Relaxed structures: P-3m1 SiTe2(0001) on P4/mmm TiAl(101)

9 cells of SiTe2(0001) on 8 of TiAl(101), with [2-1-10] along [010]; the film is strained by +0.4% and −1.2% in the plane and +0.8% along its normal. The learned potential PET-MAD placed the film on the substrate, for up to three pairs of terminations. DFT then relaxed up to 6 Å on each side of the interface, with the rest of the substrate held and the rest of the film rigid, and the same atoms of each slab alone.

The interface (40 Al, 18 Si, 36 Te and 40 Ti atoms), relaxed in r2SCAN+rVV10:
134
Lattice="-11.2248 0 0 -5.6124 -9.873 0 0 0 35.84" pbc="T T F"
Al -15.436 -8.821 7.108
Al -12.63 -8.821 7.108
Al -9.823 -8.821 7.108
Al -7.017 -8.821 7.108
Al -12.63 -3.885 7.108
Al -9.823 -3.885 7.108
Al -7.017 -3.885 7.108
Al -4.211 -3.885 7.108
Ti -14.032 -6.367 7.229
Ti -11.226 -6.367 7.229
Ti -8.42 -6.367 7.229
Ti -5.614 -6.367 7.229
Ti -11.226 -1.431 7.229
Ti -8.42 -1.431 7.229
Ti -5.614 -1.431 7.229
Ti -2.808 -1.431 7.229
Ti -14.032 -9.717 9.509
Ti -11.226 -9.717 9.509
Ti -8.42 -9.717 9.509
Ti -5.613 -9.717 9.509
Al -12.627 -7.248 9.485
Al -9.821 -7.248 9.485
Al -7.015 -7.248 9.485
Al -4.208 -7.248 9.485
Ti -11.226 -4.78 9.509
Ti -8.42 -4.78 9.509
Ti -5.614 -4.78 9.509
Ti -2.807 -4.78 9.509
Al -9.821 -2.311 9.485
Al -7.015 -2.311 9.485
Al -4.208 -2.311 9.485
Al -1.402 -2.311 9.485
Ti -14.031 -8.127 11.798
Ti -11.225 -8.127 11.798
Ti -8.419 -8.127 11.798
Ti -5.612 -8.127 11.798
Al -12.628 -5.659 11.798
Al -9.822 -5.659 11.798
Al -7.016 -5.659 11.798
Al -4.209 -5.659 11.798
Ti -11.225 -3.19 11.798
Ti -8.419 -3.19 11.798
Ti -5.612 -3.19 11.798
Ti -2.806 -3.19 11.798
Al -9.822 -0.722 11.798
Al -7.016 -0.722 11.798
Al -4.209 -0.722 11.798
Al -1.403 -0.722 11.798
Ti -11.225 -6.555 14.039
Al -12.652 -4.078 14.042
Al -9.804 -4.077 14.044
Al -15.448 -9.029 14.146
Al -12.634 -9.023 14.143
Al -9.82 -9.024 14.142
Al -7.007 -9.029 14.149
Ti -14.038 -6.569 14.079
Ti -8.411 -6.567 14.08
Ti -5.612 -6.54 14.145
Al -6.996 -4.069 14.12
Al -4.236 -4.07 14.117
Ti -11.228 -1.637 14.149
Ti -8.412 -1.626 14.124
Ti -5.614 -1.574 14.138
Ti -2.819 -1.63 14.121
Ti -11.23 -4.899 16.237
Al -12.606 -7.335 16.258
Al -9.848 -7.34 16.253
Ti -2.82 -4.944 16.344
Al -12.64 -2.572 16.312
Al -9.819 -2.568 16.314
Al -15.408 -7.427 16.351
Al -7.048 -7.43 16.352
Ti -8.423 -4.946 16.354
Al -7.011 -2.5 16.37
Al -4.222 -2.503 16.37
Ti -11.225 -0.053 16.548
Ti -8.407 -0.019 16.474
Ti -2.822 -0.025 16.478
Ti -11.233 -9.799 16.614
Ti -5.625 -4.955 16.566
Te -13.028 -8.418 18.611
Te -9.426 -8.414 18.61
Te -5.618 -8.156 18.675
Te -5.598 -1.706 18.739
Te -9.412 -1.419 18.678
Te -1.797 -1.418 18.677
Te -11.218 -4.871 18.793
Te -7.439 -4.918 18.787
Te -3.783 -4.924 18.783
Si -14.946 -7.065 20.535
Si -7.511 -7.066 20.531
Si -11.232 -7.044 20.571
Si -13.086 -3.755 20.596
Si -9.366 -3.754 20.596
Si -11.226 -0.388 20.626
Si -5.613 -3.8 20.734
Si -7.441 -0.536 20.709
Si -3.781 -0.537 20.707
Te -14.923 -9.216 22.147
Te -7.523 -9.214 22.146
Te -5.617 -6.06 22.088
Te -13.098 -5.957 22.076
Te -9.358 -5.959 22.071
Te -11.224 -2.623 22.092
Te -11.222 -9.241 22.17
Te -7.497 -2.683 22.217
Te -3.723 -2.687 22.215
Te -13.088 -8.122 25.6
Te -9.347 -8.122 25.6
Te -5.605 -8.122 25.6
Te -11.217 -4.831 25.6
Te -7.476 -4.831 25.6
Te -3.734 -4.831 25.6
Te -9.347 -1.54 25.6
Te -5.605 -1.54 25.6
Te -1.863 -1.54 25.6
Si -14.962 -7.033 27.231
Si -11.221 -7.033 27.231
Si -7.479 -7.033 27.231
Si -13.091 -3.742 27.231
Si -9.35 -3.742 27.231
Si -5.608 -3.742 27.231
Si -11.221 -0.451 27.231
Si -7.479 -0.451 27.231
Si -3.737 -0.451 27.231
Te -14.957 -9.22 28.85
Te -11.216 -9.22 28.85
Te -7.474 -9.22 28.85
Te -13.087 -5.928 28.85
Te -9.345 -5.928 28.85
Te -5.604 -5.928 28.85
Te -11.216 -2.638 28.85
Te -7.474 -2.638 28.85
Te -3.733 -2.638 28.85

The strained slab of P-3m1 SiTe2(0001) alone (18 Si and 36 Te atoms), relaxed in r2SCAN+rVV10:
54
Lattice="-11.2248 0 0 -5.6124 -9.873 0 0 0 23.04" pbc="T T F"
Te -13.081 -8.109 6.495
Te -9.34 -8.109 6.495
Te -5.598 -8.109 6.495
Te -11.211 -4.818 6.495
Te -7.469 -4.818 6.495
Te -3.727 -4.818 6.495
Te -9.34 -1.527 6.495
Te -5.598 -1.527 6.495
Te -1.857 -1.527 6.495
Si -14.964 -7.021 8.101
Si -11.223 -7.021 8.101
Si -7.481 -7.021 8.101
Si -13.094 -3.73 8.101
Si -9.352 -3.73 8.101
Si -5.61 -3.73 8.101
Si -11.223 -0.439 8.101
Si -7.481 -0.439 8.101
Si -3.74 -0.439 8.101
Te -14.974 -9.219 9.712
Te -11.233 -9.219 9.712
Te -7.491 -9.219 9.712
Te -13.104 -5.928 9.712
Te -9.362 -5.928 9.712
Te -5.62 -5.928 9.712
Te -11.233 -2.637 9.712
Te -7.491 -2.637 9.712
Te -3.75 -2.637 9.712
Te -13.094 -8.134 13.183
Te -9.353 -8.134 13.183
Te -5.611 -8.134 13.183
Te -11.224 -4.843 13.183
Te -7.482 -4.843 13.183
Te -3.74 -4.843 13.183
Te -9.353 -1.552 13.183
Te -5.611 -1.552 13.183
Te -1.87 -1.552 13.183
Si -14.968 -7.045 14.814
Si -11.227 -7.045 14.814
Si -7.485 -7.045 14.814
Si -13.098 -3.754 14.814
Si -9.356 -3.754 14.814
Si -5.614 -3.754 14.814
Si -11.227 -0.463 14.814
Si -7.485 -0.463 14.814
Si -3.744 -0.463 14.814
Te -14.964 -9.232 16.432
Te -11.222 -9.232 16.432
Te -7.481 -9.232 16.432
Te -13.093 -5.94 16.432
Te -9.351 -5.94 16.432
Te -5.61 -5.94 16.432
Te -11.222 -2.65 16.432
Te -7.481 -2.65 16.432
Te -3.739 -2.65 16.432
